Relaxed point defects in Nd3La5O12 (P3m1)

Each is one defect in a periodic cell, named by the atoms that it adds and removes. Nearby atoms may have rearranged, and its site needn't be the most stable one. Unless it was free, the lattice is the bulk crystal's, which may come from another functional.

N in place of one O atom (La15NNd9O35, charge +1), loosely relaxed in r2SCAN:
60
Lattice="7.8086 0 -6.0878 -3.9043 6.7625 -6.0878 3.9043 6.7625 6.0878" pbc="T T T"
O 3.864 9.121 -8.377
O 5.805 5.619 -8.239
O 1.975 5.652 -8.183
La 3.882 4.459 -7.564
La 5.795 7.903 -7.615
La 1.936 7.925 -7.548
O 0.06 6.769 -6.057
O 2.049 10.202 -6.06
O 5.77 3.377 -6.008
O 3.967 6.828 -5.994
O 7.619 6.83 -6.037
O 5.771 10.194 -6.044
Nd 5.753 5.734 -4.699
Nd 7.739 2.02 -4.618
La 3.897 2.307 -4.564
La -0.042 9.031 -4.553
La 7.763 8.983 -4.59
Nd -1.962 5.57 -4.52
Nd 1.905 5.7 -4.521
Nd 3.876 9.038 -4.475
Nd 5.836 12.369 -4.471
O 0.006 4.521 -3.951
O 3.855 4.584 -3.964
O 5.765 1.074 -3.883
O -1.978 7.809 -3.948
O 1.931 7.929 -3.9
O 5.792 7.9 -3.897
O 7.786 11.253 -3.927
O 3.906 11.271 -3.847
O 6.022 5.542 -2.377
O 9.673 5.597 -2.295
O -0.044 2.244 -2.161
O 3.884 2.326 -2.066
O 1.944 5.705 -2.128
O -0.049 9.038 -2.123
O 3.886 8.992 -2.099
O 7.793 8.972 -2.149
O 1.938 12.438 -2.088
La 3.96 4.591 -1.551
La 1.935 1.154 -1.472
La 5.854 7.838 -1.489
La 9.732 7.845 -1.539
La 1.914 7.951 -1.468
La -0.028 11.298 -1.461
La -0.011 4.516 -1.429
La 3.905 11.278 -1.397
La 7.821 4.493 -1.26
O 4.012 6.67 0.04
O 7.773 6.665 0.018
O 5.821 10.097 0.007
O 1.942 10.203 -0.004
N 1.859 3.418 0.071
O 11.59 6.757 0.051
O 0.741 4.094 0.878
Nd 2.202 5.74 1.467
Nd 5.904 5.659 1.617
Nd 3.948 9.066 1.551
O 1.988 7.941 2.076
O 3.986 4.53 2.218
O 5.854 7.907 2.188

N in place of one O atom (La15NNd9O35, charge +3), loosely relaxed in r2SCAN:
60
Lattice="7.8086 0 -6.0878 -3.9043 6.7625 -6.0878 3.9043 6.7625 6.0878" pbc="T T T"
O 3.785 9.166 -8.448
O 5.749 5.732 -8.259
O 1.932 5.636 -8.19
La 5.682 8.005 -7.677
La 3.829 4.543 -7.552
La 1.881 7.915 -7.543
O 0.025 6.767 -6.08
O 3.953 6.884 -6.056
O 5.762 10.166 -6.103
O 1.867 3.417 -5.993
O 7.614 13.468 -6.008
O 6.008 3.495 -5.877
O 7.876 6.539 -5.83
Nd 7.553 1.97 -4.651
Nd 5.759 5.776 -4.708
La 3.828 2.3 -4.574
Nd -2.03 5.627 -4.571
La 7.815 9.033 -4.56
Nd 1.883 5.63 -4.524
La 0.062 8.962 -4.521
Nd 3.895 9.007 -4.489
Nd 5.791 12.333 -4.483
O -2.028 7.925 -4.068
O 3.874 4.591 -3.998
O 5.67 1.032 -3.881
O -0.078 4.574 -3.917
O 1.955 7.865 -3.875
O 5.854 7.958 -3.915
O 3.858 11.238 -3.883
O 7.765 11.263 -3.895
O 6.056 5.599 -2.405
O 9.645 5.619 -2.312
O 3.853 2.339 -2.116
O 1.946 5.582 -2.073
O -0.041 8.937 -2.094
O 3.895 8.969 -2.112
O 7.831 9.043 -2.051
O 1.885 12.381 -2.107
O 0.034 2.311 -2.03
La 4.069 4.597 -1.599
La 1.97 1.072 -1.495
La -0.158 4.611 -1.506
La 9.749 7.84 -1.505
La 5.89 7.865 -1.485
La -0.074 11.24 -1.483
La 1.971 7.899 -1.437
La 3.86 11.248 -1.418
La 7.804 4.531 -1.246
O 5.893 3.432 0.005
N 2.129 3.467 -0.014
O 7.728 6.673 0.001
O 1.934 10.17 0.017
O 3.967 6.75 0.058
O 1.174 3.813 0.77
Nd 2.183 5.877 1.469
Nd 5.848 5.622 1.602
Nd 3.965 9.112 1.587
O 3.911 4.463 2.19
O 5.833 7.881 2.204
O 2.024 8.012 2.197

N in place of one O atom (La15NNd9O35, atomic moments summing to 0.7 μB), loosely relaxed in r2SCAN:
60
Lattice="7.8086 0 -6.0878 -3.9043 6.7625 -6.0878 3.9043 6.7625 6.0878" pbc="T T T"
O 1.945 5.642 -8.276
O 5.84 5.646 -8.275
O 3.889 9.014 -8.263
La 3.89 4.531 -7.57
La 1.959 7.88 -7.582
La 5.832 7.892 -7.575
O 1.89 3.414 -6.086
O 5.893 3.408 -6.085
O -0.013 6.707 -6.086
O 7.801 6.714 -6.075
O 3.9 6.766 -6.129
O 5.814 10.169 -6.079
La 3.893 2.249 -4.587
Nd -1.954 5.636 -4.564
Nd 1.933 5.619 -4.559
Nd 5.869 5.634 -4.559
La 0.025 8.998 -4.573
Nd 3.905 9.029 -4.564
La 7.8 9.026 -4.575
Nd 5.836 12.387 -4.561
Nd 7.779 2.262 -4.546
O 5.851 1.111 -3.973
O 3.904 4.522 -3.981
O -1.972 7.897 -3.959
O 1.968 7.872 -3.971
O 5.842 7.886 -3.963
O 7.8 11.288 -3.956
O -0.013 4.514 -3.946
O 7.805 4.511 -3.923
O 3.898 11.266 -3.948
O 0.009 2.258 -2.186
O 3.898 2.25 -2.167
O 1.951 5.625 -2.192
O 9.764 5.65 -2.176
O 5.857 5.655 -2.192
O 3.896 9.005 -2.195
O 1.939 12.378 -2.206
O 0.004 9.006 -2.136
O 7.804 9.023 -2.133
La 1.934 1.084 -1.51
La -0.041 4.529 -1.48
La 3.926 4.534 -1.504
La 7.805 4.518 -1.467
La 1.968 7.871 -1.485
La 5.837 7.89 -1.482
La 9.777 7.889 -1.483
La -0.007 11.281 -1.492
La 3.897 11.261 -1.475
N 1.911 3.4 0.014
O 5.892 3.416 0.011
O 7.807 6.708 0.002
O 3.895 6.779 -0.042
O 1.99 10.177 0.008
Nd 5.855 5.615 1.518
Nd 1.93 5.663 1.542
Nd 3.897 9.035 1.532
O 3.881 4.513 2.12
O 1.957 7.907 2.132
O 5.834 7.874 2.103
O 3.904 6.738 6.053

N in place of one O atom (La15NNd9O35, charge +2, atomic moments summing to 0.7 μB), loosely relaxed in r2SCAN:
60
Lattice="7.8086 0 -6.0878 -3.9043 6.7625 -6.0878 3.9043 6.7625 6.0878" pbc="T T T"
O 3.809 9.128 -8.432
O 1.956 5.638 -8.192
O 5.782 5.683 -8.24
La 5.719 7.967 -7.66
La 3.85 4.508 -7.557
La 1.897 7.913 -7.547
O 0.047 6.767 -6.076
O 5.745 10.17 -6.083
O 1.88 3.396 -6.021
O 3.959 6.872 -6.036
O 7.624 13.47 -6.016
O 5.925 3.467 -5.894
O 7.797 6.645 -5.902
Nd 7.606 1.963 -4.656
Nd 5.744 5.763 -4.709
La 3.856 2.317 -4.576
La 7.798 8.999 -4.577
Nd -2 5.597 -4.548
Nd 1.885 5.671 -4.52
La 0.018 9.011 -4.536
Nd 3.888 9.022 -4.487
Nd 5.803 12.337 -4.483
O 3.854 4.593 -3.989
O -2.013 7.87 -4.035
O 5.688 1.038 -3.888
O -0.045 4.553 -3.909
O 1.938 7.908 -3.892
O 5.832 7.94 -3.905
O 3.874 11.251 -3.859
O 7.775 11.251 -3.908
O 6.029 5.575 -2.398
O 9.647 5.601 -2.314
O 0.002 2.276 -2.061
O 3.871 2.331 -2.115
O 1.937 5.658 -2.116
O -0.054 8.982 -2.1
O 3.894 8.977 -2.107
O 7.819 9.012 -2.085
O 1.914 12.414 -2.088
La 4.005 4.603 -1.573
La 1.973 1.109 -1.488
La -0.089 4.581 -1.463
La 5.869 7.845 -1.484
La 9.738 7.822 -1.529
La 1.942 7.923 -1.458
La -0.053 11.269 -1.472
La 3.881 11.258 -1.406
La 7.798 4.509 -1.268
O 5.91 3.437 0.017
N 2.088 3.536 0.024
O 7.743 6.649 -0.005
O 3.998 6.708 0.036
O 1.95 10.188 0.016
O 1.038 3.871 0.838
Nd 2.184 5.807 1.441
Nd 5.873 5.641 1.607
Nd 3.955 9.1 1.587
O 2.014 7.981 2.149
O 3.956 4.507 2.229
O 5.843 7.897 2.199
